Relaxed structures from a DFT study of interstitial H in amorphous In-Ga-Zn oxide (In:Ga:Zn = 4:2:3)

They can include metastable forms and reference structures, such as a clean host or a free molecule. Learned potentials proposed many of the starting structures, and made any amorphous part.

A periodic cell (Ga16HIn32O96Zn24, charge -1), relaxed in HSE06:
169
Lattice="12.8314 0 0 0 12.8314 0 0 0 12.8314" pbc="T T T"
O 11.668 1.562 0.015
O 4.812 2.705 0.119
Zn 7.301 9.455 0.193
In 6.756 1.761 0.299
O 5.448 10.323 0.316
O 0.725 12.283 0.27
O 2.231 9.388 0.392
O 12.385 4.477 0.475
O 9.61 12.52 0.452
Zn 4.092 8.945 0.591
Zn 0.588 1.364 0.662
O 8.646 2.693 0.697
O 6.296 5.631 0.766
Zn 8.359 6.12 0.825
O 1.941 6.502 1.047
O 2.016 2.35 1.149
In 1.72 4.402 1.149
In 3.746 1.089 1.224
O 7.835 7.917 1.213
O 11.797 7.154 1.428
O 5.812 0.431 1.52
Zn 5.238 4.13 1.478
In 10.274 1.567 1.575
Zn 11.387 9.132 1.629
In 1.684 10.935 1.619
O 7.684 10.658 1.77
O 9.118 5.039 2.222
O 4.67 7.881 2.234
O 3.538 11.763 2.187
In 11.351 5.039 2.334
Zn 6.383 7.042 2.283
In 5.724 11.26 2.267
O 6.528 3.046 2.447
Zn 3.439 6.415 2.402
In 9.371 11.617 2.39
O 11.234 12.69 2.425
O 3.601 4.5 2.476
O 0.344 9.508 2.511
Ga 8.312 3.342 2.742
In 0.763 7.413 2.718
O 11.109 3.023 2.86
Zn 8.104 8.928 2.925
O 10.012 9.633 2.972
O 0.576 5.212 3.058
O 8.82 1.526 3.234
O 3.929 1.497 3.338
Zn 5.916 1.406 3.493
O 1.146 11.95 3.459
O 6.137 9.631 3.733
O 7.68 7.094 3.822
Ga 12.312 12.62 3.849
O 2.583 7.388 3.921
O 10.815 6.264 3.962
Zn 3.506 3.239 4.079
Ga 9.04 5.893 4.136
In 4.374 8.553 4.232
O 5.568 12.304 4.176
In 3.381 12.405 4.236
O 1.643 2.836 4.42
O 8.627 11.737 4.351
O 8.817 4.034 4.474
In 0.687 10.128 4.621
Ga 0.8 4.441 4.718
O 0.191 8.109 4.795
O 3.016 10.193 4.79
In 10.6 2.673 4.88
Zn 10.031 10.092 4.954
O 11.659 11.267 4.986
Ga 8.279 0.627 5.082
O 12.331 1.119 5.102
O 6.919 1.972 5.232
O 5.34 7.031 5.252
In 6.774 10.878 5.338
O 12.107 3.86 5.618
Ga 1.186 1.637 5.717
O 2.143 5.153 5.837
H 0.025 5.977 5.82
O 2.175 0.112 5.851
O 4.348 3.445 5.921
Zn 5.039 5.279 5.927
In 11.348 6.978 5.875
O 9.813 1.1 5.973
In 1.7 7.169 5.964
O 8.228 9.374 5.994
Zn 7.756 3.584 6.056
O 9.178 6.579 6.053
In 7.189 7.436 6.143
Zn 11.228 12.651 6.442
O 11.016 8.973 6.549
Ga 3.34 9.963 6.637
O 5.186 10.359 6.58
O 7.389 12.534 6.556
Zn 5.601 1.967 6.688
O 6.866 5.173 6.718
O 1.03 10.273 6.709
O 3.323 8.128 6.852
O 9.459 3.518 7.088
O 4.454 0.634 7.418
O 1.278 2.498 7.376
In 2.883 4.025 7.481
In 12.425 3.989 7.643
Zn 9.376 5.404 7.587
Ga 12.554 9.344 7.614
Zn 9.417 9.434 7.6
Zn 1.664 12.044 7.556
O 0.557 7.732 7.782
O 10.058 11.534 7.818
O 4.382 5.503 7.9
O 11.32 5.806 7.896
O 12.562 12.674 7.934
Ga 8.372 12.226 8.061
O 6.136 7.821 8.192
O 3.18 10.896 8.207
Ga 4.333 7.327 8.252
In 5.243 11.634 8.258
O 6.388 2.695 8.461
O 11.679 2.387 8.705
O 1.257 4.894 8.698
In 9.604 2.493 8.806
In 6.295 4.773 8.773
O 7.205 11.041 8.795
Ga 3.736 1.294 8.979
O 8.381 0.871 9.187
Ga 0.315 1.289 9.182
O 8.339 5.165 9.205
O 8.96 8.564 9.238
O 11.825 9.885 9.217
Ga 11.489 11.711 9.213
O 2.095 0.462 9.256
In 12.82 6.527 9.317
O 3.519 3.061 9.431
O 3.301 7.694 9.726
In 6.912 9.17 9.765
Zn 3.191 9.624 9.817
O 5.152 0.464 9.904
Ga 6.753 1.502 9.934
O 5.063 10.324 10.159
Zn 1.798 3.852 10.281
In 8.897 6.672 10.446
O 12.556 12.712 10.496
O 1.67 10.397 10.629
O 0.73 2.353 10.732
O 5.449 5.127 10.669
O 12.077 5.137 10.679
O 10.24 11.622 10.661
O 9.959 2.851 10.814
In 10.225 9.502 10.837
O 7.101 7.513 11.146
O 7.086 2.814 11.239
O 0.693 7.446 11.21
O 10.613 7.528 11.211
In 1.764 12.335 11.159
Zn 4.349 3.696 11.338
In 11.865 3.245 11.515
O 8.194 10.048 11.458
In 2.632 6.794 11.645
In 5.213 11.812 11.64
O 6.954 0.185 11.664
Zn 8.539 11.969 11.677
Ga 8.651 3.578 11.83
O 2.601 4.688 11.843
Ga 5.865 6.404 11.916
Zn 0.704 9.361 11.908
O 9.047 5.317 12.083
O 3.477 12.809 12.234
In 12.001 6.421 12.329
O 4.414 7.399 12.326
In 11.508 12.173 12.354
O 11.68 9.969 12.59

A periodic cell (Ga16HIn32O96Zn24, charge +1), relaxed in r2SCAN:
169
Lattice="12.8314 0 0 0 12.8314 0 0 0 12.8314" pbc="T T T"
O 11.672 1.578 0.026
O 4.803 2.68 0.107
Zn 7.298 9.448 0.173
In 6.766 1.767 0.334
O 5.456 10.31 0.306
O 0.728 12.276 0.263
O 12.402 4.471 0.434
O 2.213 9.323 0.392
O 9.574 12.569 0.447
Zn 0.609 1.377 0.598
Zn 4.098 8.947 0.559
O 8.668 2.729 0.75
O 6.354 5.608 0.742
Zn 8.434 6.17 0.771
O 1.971 6.509 1.033
In 1.751 4.388 1.092
In 3.74 1.069 1.224
O 2.016 2.331 1.177
O 7.865 7.927 1.182
Zn 5.235 4.145 1.41
O 5.82 0.417 1.538
O 11.781 7.127 1.451
In 10.316 1.605 1.626
Zn 11.375 9.1 1.642
In 1.69 10.899 1.601
O 7.691 10.633 1.75
O 9.167 5.078 2.198
Zn 6.409 7.031 2.226
O 4.698 7.896 2.21
O 3.558 11.72 2.182
In 11.362 5.029 2.315
In 5.733 11.249 2.266
In 9.378 11.595 2.344
O 6.483 3.037 2.42
O 3.607 4.512 2.409
Zn 3.49 6.423 2.36
O 11.251 12.649 2.37
O 0.345 9.447 2.587
Ga 8.257 3.406 2.676
In 0.797 7.366 2.688
Zn 8.089 8.944 2.918
O 11.232 3.008 2.983
O 0.597 5.203 3.012
O 10.026 9.624 2.999
O 3.901 1.487 3.346
O 8.848 1.624 3.254
Zn 5.884 1.41 3.508
O 1.177 11.868 3.457
O 6.167 9.667 3.745
O 7.671 7.151 3.788
Ga 12.333 12.512 3.776
O 2.622 7.341 3.949
Zn 3.571 3.289 3.995
H 12.483 1.984 4.053
Ga 9.026 5.969 4.111
O 10.85 6.165 4.061
In 4.408 8.58 4.198
O 5.569 12.326 4.203
In 3.385 12.367 4.23
O 8.637 11.763 4.332
O 1.705 2.887 4.403
O 8.641 4.139 4.431
Ga 0.751 4.413 4.642
In 0.682 10.034 4.645
O 12.536 1.274 4.737
O 3.012 10.154 4.809
O 0.158 7.893 4.857
Ga 8.378 0.674 4.993
In 10.372 2.924 4.986
Zn 10.006 10.11 4.959
O 11.682 11.302 5.015
O 6.942 1.969 5.195
O 5.369 7.109 5.281
In 6.789 10.945 5.353
O 12.053 3.964 5.577
Ga 1.374 1.659 5.707
O 9.967 1.077 5.846
O 4.19 3.697 5.798
O 2.157 0.054 5.854
Zn 5.052 5.373 5.911
In 11.304 7.028 5.923
Zn 7.561 3.64 5.994
O 9.136 6.648 6.049
In 1.801 7.236 5.997
O 8.243 9.457 6.011
O 1.568 5.215 6.096
In 7.182 7.538 6.203
O 11.011 9.049 6.536
Zn 11.17 12.569 6.484
O 5.218 10.379 6.601
O 7.434 12.673 6.583
Ga 3.386 9.975 6.651
O 1.027 10.234 6.707
Zn 6.045 1.485 6.844
O 6.86 5.224 6.775
O 9.373 3.487 6.949
O 3.376 8.149 6.927
O 4.475 0.59 7.386
O 1.311 2.497 7.353
In 2.893 4.082 7.47
Zn 9.34 5.383 7.488
In 12.535 4.021 7.593
Ga 12.54 9.352 7.641
Zn 9.415 9.479 7.625
Zn 1.646 12.02 7.582
O 11.344 5.817 7.728
O 0.481 7.691 7.715
O 10.054 11.531 7.839
O 4.384 5.529 7.911
O 12.549 12.692 7.891
Ga 8.387 12.262 8.114
O 6.157 7.843 8.223
O 3.154 10.879 8.23
Ga 4.365 7.331 8.33
In 5.223 11.586 8.339
O 6.489 2.614 8.475
O 11.674 2.466 8.679
In 9.555 2.642 8.815
In 6.301 4.701 8.778
O 1.297 4.875 8.799
O 7.228 11.036 8.783
Ga 3.759 1.296 8.937
O 2.092 0.481 9.213
O 8.447 0.892 9.234
Ga 0.292 1.317 9.158
O 8.452 4.984 9.18
O 8.99 8.528 9.217
O 11.837 9.894 9.243
Ga 11.492 11.726 9.235
In 0.018 6.516 9.322
O 3.578 3.065 9.404
O 3.267 7.692 9.755
In 6.946 9.157 9.79
Zn 3.167 9.617 9.85
O 5.155 0.45 9.9
Ga 6.8 1.461 10.015
O 5.059 10.293 10.172
Zn 1.88 3.793 10.313
In 8.965 6.596 10.381
O 12.542 12.747 10.474
O 5.46 5.116 10.646
O 11.902 5.168 10.6
O 1.638 10.397 10.632
O 0.75 2.338 10.739
O 10.242 11.618 10.682
O 9.951 2.774 10.847
In 10.213 9.502 10.858
O 7.169 7.447 11.108
In 1.756 12.356 11.134
O 0.676 7.428 11.214
O 7.088 2.838 11.276
Zn 4.399 3.669 11.33
O 10.58 7.548 11.258
O 8.169 10.068 11.44
In 11.863 3.256 11.469
O 6.96 0.204 11.658
In 2.64 6.799 11.669
In 5.208 11.81 11.65
Zn 8.545 11.989 11.667
Ga 8.677 3.57 11.859
O 2.645 4.673 11.86
Ga 5.905 6.388 11.897
Zn 0.673 9.352 11.902
O 9.131 5.301 12.076
O 3.466 12.797 12.237
In 11.958 6.405 12.318
O 4.458 7.388 12.324
In 11.499 12.192 12.383
O 11.681 9.963 12.639

A periodic cell (Ga16HIn32O96Zn24, charge +1), relaxed in HSE06:
169
Lattice="12.8314 0 0 0 12.8314 0 0 0 12.8314" pbc="T T T"
O 11.663 1.587 0.029
O 4.816 2.684 0.099
Zn 7.294 9.451 0.177
In 6.767 1.763 0.324
O 5.448 10.32 0.307
O 0.731 12.275 0.268
O 12.392 4.489 0.437
O 2.209 9.351 0.404
O 9.6 12.552 0.456
Zn 0.612 1.379 0.573
Zn 4.092 8.949 0.555
O 8.671 2.708 0.729
O 6.337 5.626 0.744
Zn 8.414 6.154 0.788
O 1.946 6.505 1.031
O 2.02 2.345 1.143
In 1.752 4.395 1.081
In 3.745 1.086 1.213
O 7.859 7.929 1.188
Zn 5.243 4.142 1.407
O 5.809 0.421 1.519
O 11.785 7.121 1.458
In 10.316 1.598 1.626
Zn 11.384 9.097 1.648
In 1.687 10.903 1.616
O 7.686 10.651 1.751
O 9.167 5.062 2.204
Zn 6.402 7.044 2.228
O 4.688 7.9 2.218
O 3.549 11.724 2.188
In 11.358 5.027 2.321
Zn 3.466 6.436 2.35
In 5.731 11.259 2.258
O 6.497 3.037 2.412
O 3.606 4.525 2.387
In 9.373 11.597 2.35
O 11.234 12.655 2.396
O 0.354 9.429 2.604
Ga 8.269 3.39 2.675
In 0.788 7.356 2.7
Zn 8.091 8.946 2.911
O 11.204 3.01 2.981
O 0.583 5.205 3.015
O 10.022 9.636 2.995
O 8.836 1.608 3.235
O 3.903 1.488 3.33
Zn 5.887 1.413 3.499
O 1.161 11.842 3.466
O 6.154 9.68 3.739
O 7.677 7.143 3.787
Ga 12.326 12.5 3.786
Zn 3.564 3.297 3.971
O 2.611 7.35 3.954
H 12.497 1.969 4.067
Ga 9.018 5.957 4.12
O 10.84 6.149 4.07
In 4.407 8.579 4.19
O 5.57 12.326 4.191
In 3.398 12.366 4.218
O 8.63 11.765 4.329
O 1.699 2.892 4.374
O 8.655 4.124 4.436
Ga 0.755 4.414 4.639
In 0.682 10.025 4.649
O 12.563 1.258 4.736
O 3.023 10.146 4.815
O 0.153 7.888 4.876
Ga 8.385 0.675 4.988
In 10.377 2.932 4.984
Zn 10.001 10.111 4.959
O 11.677 11.297 5.024
O 6.95 1.961 5.202
O 5.377 7.139 5.292
In 6.787 10.946 5.342
O 12.067 3.932 5.571
Ga 1.404 1.667 5.684
O 2.186 0.063 5.836
O 9.979 1.087 5.825
O 4.168 3.734 5.773
Zn 5.059 5.392 5.918
In 11.294 7.017 5.917
Zn 7.579 3.635 6.007
In 1.796 7.242 6.003
O 8.238 9.456 6.014
O 1.565 5.228 6.086
O 9.131 6.638 6.057
In 7.187 7.538 6.208
O 11.007 9.023 6.543
Zn 11.171 12.57 6.495
Ga 3.417 9.967 6.644
O 5.231 10.402 6.605
O 7.447 12.665 6.578
O 1.004 10.231 6.699
O 6.853 5.217 6.769
Zn 6.061 1.466 6.855
O 3.368 8.147 6.933
O 9.382 3.483 6.977
O 1.356 2.519 7.311
O 4.484 0.586 7.408
In 2.902 4.092 7.452
Zn 9.364 5.382 7.516
In 12.562 3.997 7.572
Ga 12.537 9.335 7.639
Zn 9.418 9.466 7.63
Zn 1.646 12.018 7.562
O 11.378 5.795 7.7
O 0.498 7.691 7.739
O 10.052 11.533 7.847
O 4.388 5.528 7.919
O 12.549 12.675 7.913
Ga 8.382 12.248 8.112
O 6.155 7.864 8.219
O 3.154 10.876 8.21
Ga 4.372 7.33 8.327
In 5.213 11.589 8.347
O 6.487 2.621 8.474
O 11.702 2.434 8.636
In 9.606 2.58 8.793
In 6.316 4.706 8.775
O 1.294 4.86 8.785
O 7.213 11.045 8.787
Ga 3.756 1.296 8.947
O 2.088 0.487 9.233
O 8.446 0.89 9.218
Ga 0.28 1.285 9.201
O 8.419 5.077 9.178
O 8.987 8.545 9.24
O 11.827 9.877 9.237
Ga 11.497 11.701 9.244
In 0.031 6.49 9.309
O 3.571 3.062 9.399
O 3.29 7.69 9.76
In 6.941 9.174 9.788
Zn 3.17 9.615 9.835
O 5.158 0.46 9.908
Ga 6.801 1.463 10.005
O 5.056 10.317 10.174
Zn 1.878 3.772 10.298
In 8.921 6.63 10.423
O 12.554 12.723 10.49
O 5.482 5.115 10.646
O 11.913 5.193 10.615
O 1.649 10.393 10.633
O 0.711 2.352 10.747
O 10.257 11.609 10.692
O 9.968 2.824 10.809
In 10.206 9.502 10.871
O 7.127 7.486 11.122
In 1.769 12.332 11.145
O 0.676 7.422 11.207
O 7.098 2.818 11.271
Zn 4.398 3.679 11.32
O 10.526 7.559 11.331
O 8.171 10.071 11.444
In 11.855 3.287 11.495
O 6.962 0.197 11.659
In 2.63 6.787 11.652
In 5.212 11.82 11.655
Zn 8.55 11.983 11.69
Ga 8.675 3.561 11.843
O 2.633 4.676 11.843
Ga 5.885 6.397 11.899
Zn 0.684 9.351 11.907
O 9.077 5.296 12.072
O 3.469 12.798 12.236
In 11.96 6.43 12.32
O 4.424 7.369 12.339
In 11.508 12.183 12.388
O 11.689 9.97 12.643

A periodic cell (Ga16HIn32O96Zn24, charge +1), relaxed in r2SCAN:
169
Lattice="12.8314 0 0 0 12.8314 0 0 0 12.8314" pbc="T T T"
Zn 0.745 1.489 0.055
O 4.804 2.7 0.167
Zn 7.312 9.455 0.187
O 0.755 12.303 0.193
In 6.761 1.766 0.333
O 5.453 10.31 0.31
O 12.519 4.294 0.423
O 2.173 9.341 0.438
O 9.594 12.582 0.439
Zn 4.064 8.979 0.594
O 8.646 2.744 0.71
O 6.307 5.632 0.771
Zn 8.373 6.162 0.799
H 12.187 3.581 1.009
O 2.003 2.291 1.126
In 1.882 4.346 1.135
O 2.005 6.465 1.067
In 3.723 1.04 1.223
O 7.852 7.936 1.228
O 11.79 7.084 1.425
O 5.82 0.423 1.548
In 10.331 1.61 1.503
Zn 5.283 4.122 1.5
In 1.638 10.95 1.61
Zn 11.37 9.118 1.659
O 7.704 10.664 1.762
O 9.111 5.129 2.247
O 4.68 7.905 2.229
O 3.533 11.739 2.166
Zn 6.4 7.06 2.286
In 5.73 11.248 2.261
Zn 3.529 6.398 2.412
In 9.393 11.635 2.371
O 11.263 12.698 2.365
O 6.555 3.021 2.476
O 3.645 4.482 2.52
In 11.282 5.216 2.465
O 0.326 9.432 2.593
O 11.25 3.138 2.698
Ga 8.332 3.408 2.727
In 0.849 7.378 2.699
Zn 8.101 8.954 2.942
O 0.563 5.223 3.034
O 10.018 9.641 2.995
O 3.914 1.474 3.347
O 9.028 1.676 3.313
Zn 5.899 1.385 3.507
O 1.144 11.895 3.471
O 6.167 9.64 3.73
Ga 12.326 12.622 3.805
O 7.641 7.151 3.863
O 2.63 7.315 3.968
Zn 3.545 3.204 4.086
O 10.764 6.409 4.071
Ga 8.986 5.965 4.231
In 4.403 8.571 4.234
O 5.553 12.305 4.19
In 3.361 12.368 4.229
O 8.635 11.814 4.342
O 1.675 2.825 4.456
O 8.829 4.1 4.479
Ga 0.74 4.363 4.631
In 0.625 10.054 4.654
In 10.59 2.654 4.753
O 2.988 10.148 4.8
O 0.17 7.89 4.882
O 12.311 1.167 5.031
Zn 9.999 10.122 4.968
O 11.648 11.282 4.966
Ga 8.298 0.66 5.148
O 6.933 2.001 5.223
O 5.318 7.036 5.291
In 6.786 10.914 5.33
O 11.979 4.037 5.514
Ga 1.179 1.585 5.709
O 2.144 0.064 5.851
O 4.272 3.495 5.927
Zn 5.062 5.274 5.927
In 11.302 7.046 5.975
In 1.799 7.199 6.003
O 8.248 9.43 5.994
O 9.828 1.147 6.059
Zn 7.784 3.605 6.051
O 1.621 5.158 6.076
O 9.126 6.639 6.137
In 7.149 7.501 6.208
Zn 11.211 12.641 6.417
O 11.023 9.048 6.578
Ga 3.361 9.967 6.643
O 5.206 10.326 6.569
O 7.373 12.568 6.584
Zn 5.644 1.959 6.698
O 6.86 5.154 6.729
O 1.026 10.227 6.72
O 3.36 8.141 6.926
O 9.518 3.567 7.063
O 4.45 0.644 7.363
O 1.197 2.446 7.383
In 2.833 4.025 7.508
In 12.428 3.971 7.555
Zn 9.364 5.42 7.616
Zn 9.402 9.472 7.622
Zn 1.656 12.008 7.551
O 0.503 7.678 7.739
Ga 12.556 9.341 7.675
O 11.377 5.823 7.781
O 10.068 11.536 7.822
O 4.339 5.492 7.877
O 12.556 12.7 7.889
Ga 8.371 12.204 8.074
O 6.142 7.775 8.241
O 3.183 10.893 8.216
In 5.258 11.634 8.241
Ga 4.338 7.295 8.312
O 6.454 2.674 8.455
In 9.544 2.443 8.713
O 1.229 4.785 8.825
In 6.289 4.761 8.775
O 7.212 10.994 8.767
O 11.716 2.481 8.892
Ga 3.764 1.278 8.952
Ga 0.377 1.27 9.134
O 2.123 0.434 9.215
O 8.383 0.816 9.226
O 8.346 5.141 9.225
O 8.961 8.563 9.237
Ga 11.491 11.732 9.21
In 0.041 6.479 9.334
O 11.836 9.897 9.264
O 3.558 3.044 9.415
O 3.238 7.641 9.738
In 6.909 9.168 9.795
Zn 3.213 9.579 9.81
O 5.172 0.427 9.864
Ga 6.764 1.49 9.969
O 5.053 10.295 10.149
Zn 1.902 3.77 10.366
In 8.889 6.68 10.442
O 12.59 12.714 10.451
O 5.425 5.18 10.649
O 1.644 10.277 10.598
O 9.785 2.784 10.746
O 11.911 5.146 10.671
O 10.257 11.655 10.68
O 0.825 2.266 10.84
In 10.203 9.54 10.851
In 11.763 3.135 11.148
In 1.802 12.221 11.092
O 0.651 7.377 11.247
O 7.119 7.532 11.201
O 6.991 2.865 11.259
O 10.555 7.58 11.262
Zn 4.471 3.684 11.372
O 8.171 10.104 11.453
In 5.235 11.798 11.627
O 6.956 0.225 11.656
In 2.63 6.783 11.676
Zn 8.551 12.025 11.656
Ga 8.592 3.612 11.818
O 2.684 4.663 11.884
Ga 5.855 6.429 11.931
Zn 0.664 9.317 11.926
O 9.117 5.322 12.1
O 3.486 12.79 12.192
In 11.876 6.397 12.31
O 4.415 7.442 12.329
In 11.529 12.194 12.377
O 11.665 1.621 12.708
O 11.685 9.958 12.651

A periodic cell (Ga16HIn32O96Zn24, charge +1), relaxed in HSE06:
169
Lattice="12.8314 0 0 0 12.8314 0 0 0 12.8314" pbc="T T T"
Zn 0.731 1.472 0.098
O 4.824 2.699 0.156
Zn 7.306 9.46 0.193
O 0.753 12.29 0.201
In 6.763 1.751 0.312
O 5.443 10.32 0.315
O 12.539 4.272 0.4
O 9.613 12.566 0.444
O 2.172 9.356 0.455
Zn 4.062 8.973 0.592
O 8.634 2.724 0.692
O 6.293 5.643 0.773
Zn 8.354 6.15 0.816
H 12.196 3.619 1.042
O 2.026 2.297 1.102
In 1.896 4.343 1.095
O 1.977 6.451 1.063
In 3.736 1.045 1.218
O 7.841 7.936 1.234
O 11.779 7.066 1.42
O 5.821 0.43 1.542
In 10.327 1.61 1.488
Zn 5.295 4.114 1.498
In 1.642 10.947 1.621
Zn 11.378 9.115 1.663
O 7.697 10.678 1.764
O 4.67 7.899 2.239
O 3.524 11.75 2.171
O 9.108 5.117 2.255
Zn 6.393 7.066 2.29
In 5.731 11.258 2.257
Zn 3.499 6.404 2.4
In 9.386 11.639 2.37
O 11.241 12.71 2.386
O 6.563 3.03 2.49
O 3.641 4.488 2.491
In 11.261 5.233 2.484
O 0.33 9.405 2.607
O 11.258 3.155 2.656
Ga 8.335 3.408 2.738
In 0.842 7.363 2.708
Zn 8.099 8.956 2.936
O 0.528 5.242 3.049
O 10.011 9.654 2.986
O 3.918 1.472 3.339
O 9.052 1.698 3.288
Zn 5.903 1.388 3.503
O 1.127 11.857 3.473
O 6.153 9.649 3.728
Ga 12.318 12.597 3.806
O 7.641 7.143 3.868
O 2.617 7.321 3.971
Zn 3.533 3.207 4.06
O 10.747 6.404 4.093
In 4.402 8.564 4.226
O 5.549 12.299 4.181
In 3.372 12.366 4.221
Ga 8.973 5.958 4.261
O 8.618 11.829 4.325
O 1.667 2.84 4.431
O 8.848 4.094 4.49
Ga 0.733 4.372 4.633
In 10.616 2.631 4.697
In 0.62 10.04 4.659
O 3.005 10.14 4.805
O 0.164 7.887 4.905
O 12.331 1.153 5.012
Zn 9.991 10.126 4.963
O 11.643 11.271 4.973
Ga 8.303 0.653 5.169
O 6.942 1.985 5.233
O 5.323 7.059 5.306
In 6.782 10.917 5.321
O 11.981 3.997 5.509
Ga 1.192 1.595 5.682
O 2.159 0.076 5.827
O 4.259 3.508 5.912
Zn 5.075 5.283 5.938
O 9.852 1.158 6.017
In 11.291 7.044 5.981
In 1.792 7.206 6.008
O 8.245 9.435 5.992
Zn 7.811 3.587 6.067
O 1.62 5.172 6.066
O 9.113 6.639 6.154
In 7.149 7.51 6.214
Zn 11.221 12.647 6.422
O 11.019 9.03 6.589
Ga 3.394 9.961 6.636
O 5.224 10.345 6.579
O 7.399 12.547 6.583
Zn 5.618 1.981 6.692
O 6.861 5.139 6.729
O 1.004 10.229 6.712
O 3.35 8.141 6.93
O 9.501 3.554 7.123
O 1.219 2.464 7.342
O 4.459 0.638 7.375
In 12.438 3.946 7.54
In 2.832 4.033 7.49
Zn 1.659 12.011 7.527
Zn 9.373 5.415 7.634
Zn 9.402 9.468 7.624
Ga 12.555 9.331 7.674
O 11.4 5.803 7.755
O 0.511 7.677 7.76
O 10.068 11.546 7.832
O 4.341 5.491 7.88
O 12.555 12.699 7.905
Ga 8.372 12.202 8.087
O 6.141 7.802 8.229
O 3.184 10.892 8.195
In 5.253 11.638 8.248
Ga 4.347 7.295 8.301
O 6.418 2.683 8.456
In 9.59 2.426 8.747
O 1.224 4.774 8.809
In 6.299 4.759 8.772
O 7.201 11.015 8.785
O 11.74 2.476 8.89
Ga 3.76 1.275 8.951
O 2.119 0.437 9.226
O 8.38 0.835 9.212
Ga 0.366 1.248 9.17
O 8.324 5.209 9.228
Ga 11.495 11.717 9.214
In 0.045 6.454 9.318
O 8.956 8.579 9.252
O 11.833 9.89 9.259
O 3.547 3.041 9.396
O 3.27 7.647 9.741
In 6.907 9.184 9.791
Zn 3.214 9.585 9.796
O 5.169 0.436 9.868
Ga 6.756 1.494 9.948
O 5.055 10.311 10.149
Zn 1.903 3.749 10.343
In 8.855 6.706 10.475
O 12.597 12.694 10.463
O 1.669 10.291 10.615
O 5.449 5.174 10.651
O 11.93 5.16 10.685
O 10.267 11.644 10.685
O 0.813 2.264 10.846
O 9.822 2.827 10.754
In 10.201 9.537 10.854
In 1.808 12.225 11.105
O 7.01 2.841 11.245
In 11.787 3.158 11.188
O 0.661 7.376 11.23
O 7.083 7.559 11.2
O 10.525 7.584 11.297
Zn 4.474 3.688 11.36
O 8.18 10.094 11.46
In 2.628 6.773 11.646
In 5.232 11.8 11.627
O 6.95 0.206 11.657
Zn 8.552 12.01 11.677
Ga 8.591 3.606 11.816
O 2.682 4.667 11.857
Ga 5.842 6.433 11.932
Zn 0.681 9.322 11.928
O 9.062 5.324 12.096
O 3.49 12.787 12.196
In 11.893 6.425 12.302
O 4.387 7.415 12.347
In 11.533 12.18 12.373
O 11.661 1.603 12.708
O 11.692 9.958 12.651
